Relaxed structures: P63/mmc Zr3Al3C5(0001) on P6/mmm LaGa2(10-11)

8 cells of Zr3Al3C5(0001) on 3 of LaGa2(10-11), with [1-540] along [1-10-1]; the film is strained by +0.1% and −3.9% in the plane and +1.2% along its normal. The learned potential PET-MAD placed the film on the substrate, for up to three pairs of terminations. DFT then relaxed up to 6 Å on each side of the interface, with the rest of the substrate held and the rest of the film rigid, and the same atoms of each slab alone.

The interface (24 Al, 40 C, 30 Ga, 15 La and 24 Zr atoms), relaxed in r2SCAN+rVV10:
133
Lattice="-6.4247 -5.7984 0 6.4247 -5.7984 0 0 0 40.32" pbc="T T F"
Ga -2.148 -7.488 7.029
Ga 2.135 -7.488 7.029
Ga -0.006 -1.689 7.029
La -0.004 -9.696 7.271
La -2.146 -3.897 7.271
La 2.137 -3.897 7.271
Ga -4.289 -6.402 7.681
Ga -0.006 -6.402 7.681
Ga 4.277 -6.402 7.681
Ga -4.288 -4.635 9.534
Ga -0.005 -4.635 9.534
Ga 4.278 -4.635 9.534
La -2.137 -7.13 10.184
La 2.146 -7.13 10.184
La 0.005 -1.331 10.184
Ga -0.005 -9.629 10.521
Ga -2.147 -3.83 10.521
Ga 2.136 -3.83 10.521
Ga 0 -8.04 12.438
Ga -2.142 -2.242 12.438
Ga 2.142 -2.242 12.438
La -4.283 -4.746 12.913
La 0 -4.746 12.913
La 4.283 -4.746 12.913
Ga -2.142 -7.25 13.389
Ga 2.142 -7.249 13.389
Ga 0 -1.451 13.389
Ga -0.004 -11.479 15.282
Ga 2.146 -5.68 15.282
Ga -2.141 -5.632 15.259
La -0.008 -8.2 15.738
La 2.149 -2.401 15.738
La -2.143 -2.38 15.827
Ga 4.283 -4.846 16.222
Ga -4.289 -4.888 16.266
Ga 0.007 -4.889 16.268
Ga -2.143 -9.164 18.312
Ga 2.11 -9.097 18.369
Ga 0.033 -3.297 18.382
La 0.04 -11.483 18.511
La 2.098 -5.685 18.513
La -2.139 -5.667 18.554
Ga -0.037 -7.913 18.788
Ga 2.18 -2.107 18.789
Ga -2.143 -2.157 19.037
Al 1.136 -9.665 21.089
Al -3.806 -6.845 21.1
Al -0.447 -6.842 21.097
Al 1.038 -3.865 21.09
Al 4.298 -3.92 21.06
Al -2.124 -3.805 21.144
Al 2.793 -6.932 21.22
Al -0.613 -1.134 21.223
C -2.127 -5.813 21.649
C -5.403 -5.829 21.794
C 1.154 -5.829 21.785
C -0.512 -8.757 21.914
C 2.686 -2.959 21.917
C 2.685 -8.769 22.039
C 4.301 -5.838 21.987
C -0.511 -2.97 22.04
Zr -0.524 -10.698 23.419
Zr -2.125 -7.825 23.399
Zr -3.735 -4.886 23.419
Zr -0.515 -4.886 23.42
Zr 2.7 -4.899 23.418
Zr 1.086 -7.821 23.454
Zr -2.125 -2.01 23.516
Zr 1.09 -2.022 23.457
C 1.094 -9.726 24.734
C -3.724 -6.82 24.711
C -0.526 -6.82 24.71
C -2.125 -3.945 24.738
C 1.081 -3.928 24.734
C 4.3 -3.911 24.721
C 2.684 -6.816 24.755
C -0.509 -1.017 24.756
Zr -0.52 -8.752 26.121
Zr 2.691 -8.755 26.139
Zr -2.125 -5.857 26.112
Zr -5.335 -5.849 26.117
Zr 1.085 -5.849 26.116
Zr 4.3 -5.844 26.131
Zr -0.517 -2.957 26.14
Zr 2.695 -2.954 26.122
C -0.519 -10.689 27.529
C -2.125 -7.79 27.529
C 1.087 -7.79 27.529
C -3.731 -4.891 27.529
C -0.519 -4.891 27.529
C 2.694 -4.891 27.529
C -2.125 -1.992 27.529
C 1.087 -1.992 27.529
Zr 1.087 -9.708 28.8
Zr -3.731 -6.808 28.8
Zr -0.519 -6.808 28.8
Zr 2.694 -6.808 28.8
Zr -2.125 -3.909 28.8
Zr 1.087 -3.909 28.8
Zr 4.3 -3.909 28.8
Zr -0.519 -1.01 28.8
C -0.518 -8.75 30.238
C 2.695 -8.75 30.238
C -5.336 -5.851 30.238
C -2.124 -5.851 30.238
C 1.088 -5.851 30.238
C 4.301 -5.851 30.238
C -0.518 -2.951 30.238
C 2.695 -2.951 30.238
Al -0.517 -10.676 31.131
Al -2.124 -7.777 31.131
Al 1.089 -7.777 31.131
Al -3.73 -4.878 31.131
Al -0.517 -4.878 31.131
Al 2.695 -4.877 31.131
Al -2.124 -1.978 31.131
Al 1.089 -1.978 31.131
C -0.522 -10.672 33.097
C -2.128 -7.773 33.097
C 1.084 -7.773 33.097
C -3.735 -4.874 33.097
C -0.522 -4.874 33.097
C 2.69 -4.874 33.097
C -2.128 -1.974 33.097
C 1.084 -1.974 33.097
Al -0.522 -8.773 33.33
Al 2.69 -8.773 33.33
Al -5.341 -5.874 33.33
Al -2.128 -5.874 33.33
Al 1.084 -5.874 33.33
Al 4.296 -5.874 33.33
Al -0.522 -2.975 33.33
Al 2.69 -2.975 33.33

The strained slab of P63/mmc Zr3Al3C5(0001) alone (24 Al, 40 C and 24 Zr atoms), relaxed in r2SCAN+rVV10:
88
Lattice="-6.4247 -5.7984 0 6.4247 -5.7984 0 0 0 25.6" pbc="T T F"
Al -2.124 -9.678 6.738
Al 1.088 -9.677 6.738
Al -3.731 -6.778 6.738
Al -0.518 -6.778 6.738
Al 2.694 -6.778 6.738
Al -2.125 -3.879 6.738
Al 1.088 -3.879 6.738
Al -0.518 -0.98 6.738
C -0.518 -8.693 7.308
C 2.694 -8.693 7.308
C -5.337 -5.793 7.308
C -2.125 -5.793 7.308
C 1.088 -5.793 7.308
C 4.3 -5.793 7.308
C -0.518 -2.894 7.308
C 2.694 -2.894 7.308
Zr -0.518 -10.663 9.003
Zr -2.124 -7.764 9.003
Zr 1.088 -7.764 9.003
Zr -3.731 -4.865 9.003
Zr -0.518 -4.865 9.003
Zr 2.694 -4.865 9.003
Zr -2.124 -1.966 9.003
Zr 1.088 -1.965 9.003
C -2.125 -9.677 10.252
C 1.088 -9.677 10.252
C -3.731 -6.778 10.252
C -0.518 -6.778 10.252
C 2.694 -6.778 10.252
C -2.125 -3.878 10.252
C 1.088 -3.878 10.252
C -0.518 -0.979 10.252
Zr -0.518 -8.702 11.655
Zr 2.694 -8.702 11.655
Zr -5.337 -5.803 11.655
Zr -2.124 -5.803 11.655
Zr 1.088 -5.803 11.655
Zr 4.3 -5.803 11.655
Zr -0.518 -2.904 11.655
Zr 2.694 -2.904 11.655
C -0.518 -10.646 13.056
C -2.125 -7.747 13.056
C 1.088 -7.747 13.056
C -3.731 -4.848 13.056
C -0.518 -4.848 13.056
C 2.694 -4.848 13.056
C -2.125 -1.949 13.056
C 1.088 -1.949 13.056
Zr -2.125 -9.665 14.327
Zr 1.088 -9.665 14.327
Zr -3.731 -6.766 14.327
Zr -0.518 -6.765 14.327
Zr 2.694 -6.765 14.327
Zr -2.125 -3.866 14.327
Zr 1.088 -3.866 14.327
Zr -0.518 -0.967 14.327
C -0.517 -8.707 15.765
C 2.695 -8.707 15.765
C -5.336 -5.808 15.765
C -2.124 -5.808 15.765
C 1.089 -5.808 15.765
C 4.301 -5.808 15.765
C -0.517 -2.909 15.765
C 2.695 -2.909 15.765
Al -0.517 -10.633 16.657
Al -2.123 -7.734 16.657
Al 1.089 -7.734 16.657
Al -3.729 -4.835 16.657
Al -0.517 -4.835 16.657
Al 2.695 -4.835 16.657
Al -2.123 -1.935 16.657
Al 1.089 -1.935 16.657
C -0.522 -10.629 18.623
C -2.128 -7.73 18.623
C 1.084 -7.73 18.623
C -3.734 -4.831 18.623
C -0.522 -4.831 18.623
C 2.691 -4.831 18.623
C -2.128 -1.932 18.623
C 1.084 -1.931 18.623
Al -0.522 -8.73 18.856
Al 2.691 -8.73 18.856
Al -5.34 -5.831 18.856
Al -2.128 -5.831 18.856
Al 1.084 -5.831 18.856
Al 4.297 -5.831 18.856
Al -0.522 -2.932 18.856
Al 2.691 -2.932 18.856

The interface (24 Al, 40 C, 30 Ga, 15 La and 24 Zr atoms), relaxed in r2SCAN+rVV10:
133
Lattice="-6.4247 -5.7984 0 6.4247 -5.7984 0 0 0 40.32" pbc="T T F"
Ga -2.148 -7.488 7.15
Ga 2.135 -7.488 7.15
Ga -0.006 -1.689 7.15
La -0.004 -9.696 7.393
La -2.146 -3.897 7.393
La 2.137 -3.897 7.393
Ga -4.289 -6.402 7.803
Ga -0.006 -6.402 7.803
Ga 4.277 -6.402 7.803
Ga -4.288 -4.635 9.656
Ga -0.005 -4.635 9.656
Ga 4.278 -4.635 9.656
La -2.137 -7.13 10.306
La 2.146 -7.13 10.306
La 0.005 -1.331 10.306
Ga -0.005 -9.629 10.643
Ga -2.147 -3.83 10.643
Ga 2.136 -3.83 10.643
Ga 0 -8.04 12.56
Ga -2.142 -2.242 12.56
Ga 2.142 -2.242 12.56
La -4.283 -4.746 13.035
La 0 -4.746 13.035
La 4.283 -4.746 13.035
Ga -2.142 -7.25 13.51
Ga 2.142 -7.249 13.51
Ga 0 -1.451 13.51
Ga -0.001 -11.49 15.408
Ga -2.119 -5.663 15.429
Ga 2.117 -5.664 15.43
La -0.004 -8.145 15.873
La -2.153 -2.329 15.987
La 2.148 -2.33 15.985
Ga -4.306 -4.857 16.276
Ga 4.302 -4.858 16.277
Ga -0.001 -4.768 16.386
Ga -2.064 -9.08 18.105
Ga 2.055 -9.085 18.109
Ga -0.002 -3.264 18.463
La -2.153 -5.704 18.691
La 2.15 -5.704 18.7
La -0.004 -11.566 18.975
Ga -0.005 -8.114 19.098
Ga -2.356 -2.334 19.164
Ga 2.348 -2.333 19.166
Al -1.673 -9.404 20.953
Al 1.648 -9.404 20.956
Al -0.013 -6.497 21.166
Al -1.529 -3.643 21.24
Al 1.502 -3.642 21.237
C -3.294 -8.413 21.268
C -0.013 -8.427 21.256
C 3.269 -8.412 21.267
C -4.89 -5.485 21.324
C -1.653 -5.544 21.306
C 1.626 -5.542 21.309
C 4.861 -5.485 21.322
Al -3.301 -6.505 21.492
Al 3.272 -6.505 21.506
C -0.014 -2.587 21.509
Al -0.015 -0.732 21.782
Al -3.248 -8.455 23.316
Al 3.221 -8.458 23.317
Al -0.013 -8.413 23.27
Al -1.585 -5.51 23.337
Al 1.555 -5.508 23.338
Al -4.802 -5.371 23.353
Al 4.776 -5.368 23.353
Al -0.014 -2.691 23.433
C -3.233 -6.488 24.026
C 3.205 -6.488 24.021
C -0.014 -0.65 24.03
C -1.622 -9.329 24.146
C 1.595 -9.33 24.145
C -0.014 -6.498 24.128
C -1.632 -3.608 24.171
C 1.604 -3.607 24.172
Zr -1.616 -7.42 25.629
Zr 1.588 -7.421 25.629
Zr -1.624 -1.611 25.636
Zr 1.596 -1.611 25.637
Zr -0.014 -10.295 25.655
Zr -3.219 -4.505 25.663
Zr -0.014 -4.527 25.67
Zr 3.191 -4.504 25.662
C -3.226 -8.397 26.921
C -0.014 -8.397 26.921
C 3.198 -8.397 26.921
C -4.833 -5.498 26.921
C -1.62 -5.498 26.921
C 1.592 -5.498 26.921
C 4.804 -5.498 26.921
C -0.014 -2.599 26.921
Zr -1.62 -9.371 28.322
Zr 1.592 -9.371 28.322
Zr -3.227 -6.472 28.322
Zr -0.014 -6.472 28.322
Zr 3.198 -6.472 28.322
Zr -1.62 -3.573 28.322
Zr 1.592 -3.573 28.322
Zr -0.014 -0.674 28.322
C -0.016 -10.347 29.732
C -1.622 -7.448 29.732
C 1.59 -7.448 29.732
C -3.228 -4.549 29.732
C -0.016 -4.549 29.732
C 3.196 -4.549 29.732
C -1.622 -1.649 29.732
C 1.59 -1.649 29.732
Zr -3.228 -8.432 30.968
Zr -0.016 -8.432 30.968
Zr 3.196 -8.432 30.968
Zr -4.835 -5.533 30.968
Zr -1.622 -5.533 30.968
Zr 1.59 -5.533 30.968
Zr 4.802 -5.533 30.968
Zr -0.016 -2.634 30.968
C -1.618 -9.359 32.745
C 1.594 -9.359 32.745
C -3.224 -6.46 32.745
C -0.012 -6.46 32.745
C 3.2 -6.46 32.745
C -1.618 -3.561 32.745
C 1.594 -3.561 32.745
C -0.012 -0.662 32.745
Al -0.013 -10.348 33.225
Al -1.619 -7.449 33.225
Al 1.593 -7.449 33.225
Al -3.226 -4.55 33.225
Al -0.013 -4.55 33.225
Al 3.199 -4.55 33.225
Al -1.619 -1.651 33.225
Al 1.593 -1.65 33.225

The strained slab of P63/mmc Zr3Al3C5(0001) alone (24 Al, 40 C and 24 Zr atoms), relaxed in r2SCAN+rVV10:
88
Lattice="-6.4247 -5.7984 0 6.4247 -5.7984 0 0 0 25.6" pbc="T T F"
Al -1.625 -9.406 6.736
Al 1.588 -9.406 6.736
Al -3.231 -6.507 6.736
Al -0.018 -6.507 6.736
Al 3.194 -6.507 6.736
Al -1.625 -3.608 6.736
Al 1.588 -3.608 6.736
Al -0.018 -0.709 6.736
C -3.231 -8.395 6.959
C -0.018 -8.395 6.959
C 3.194 -8.395 6.959
C -4.837 -5.496 6.959
C -1.624 -5.496 6.959
C 1.588 -5.496 6.959
C 4.8 -5.496 6.959
C -0.018 -2.597 6.959
Al -3.231 -8.409 8.933
Al -0.019 -8.409 8.933
Al 3.193 -8.409 8.933
Al -4.837 -5.51 8.933
Al -1.625 -5.51 8.933
Al 1.587 -5.51 8.933
Al 4.8 -5.51 8.933
Al -0.019 -2.61 8.933
C -1.625 -9.379 9.814
C 1.587 -9.379 9.813
C -3.231 -6.48 9.814
C -0.019 -6.48 9.813
C 3.193 -6.48 9.814
C -1.625 -3.58 9.813
C 1.587 -3.58 9.814
C -0.019 -0.681 9.814
Zr -0.019 -10.319 11.257
Zr -1.625 -7.42 11.257
Zr 1.587 -7.42 11.257
Zr -3.231 -4.521 11.257
Zr -0.019 -4.521 11.257
Zr 3.193 -4.521 11.257
Zr -1.625 -1.622 11.257
Zr 1.587 -1.622 11.257
C -3.231 -8.407 12.577
C -0.019 -8.407 12.577
C 3.193 -8.407 12.577
C -4.837 -5.508 12.577
C -1.625 -5.508 12.577
C 1.587 -5.508 12.577
C 4.8 -5.508 12.577
C -0.019 -2.609 12.577
Zr -1.625 -9.381 13.978
Zr 1.587 -9.381 13.978
Zr -3.231 -6.482 13.978
Zr -0.019 -6.482 13.978
Zr 3.193 -6.482 13.978
Zr -1.625 -3.583 13.978
Zr 1.587 -3.583 13.978
Zr -0.019 -0.684 13.978
C -0.021 -10.357 15.388
C -1.627 -7.458 15.388
C 1.585 -7.458 15.388
C -3.233 -4.559 15.388
C -0.021 -4.559 15.388
C 3.192 -4.559 15.388
C -1.627 -1.66 15.388
C 1.585 -1.659 15.388
Zr -3.233 -8.442 16.624
Zr -0.021 -8.442 16.624
Zr 3.191 -8.442 16.624
Zr -4.839 -5.543 16.624
Zr -1.627 -5.543 16.624
Zr 1.585 -5.543 16.624
Zr 4.798 -5.543 16.624
Zr -0.021 -2.644 16.624
C -1.623 -9.369 18.401
C 1.59 -9.369 18.401
C -3.229 -6.47 18.401
C -0.017 -6.47 18.401
C 3.196 -6.47 18.401
C -1.623 -3.571 18.401
C 1.59 -3.571 18.401
C -0.017 -0.672 18.401
Al -0.018 -10.358 18.881
Al -1.624 -7.459 18.881
Al 1.588 -7.459 18.881
Al -3.231 -4.56 18.881
Al -0.018 -4.56 18.881
Al 3.194 -4.56 18.881
Al -1.624 -1.661 18.881
Al 1.588 -1.661 18.881
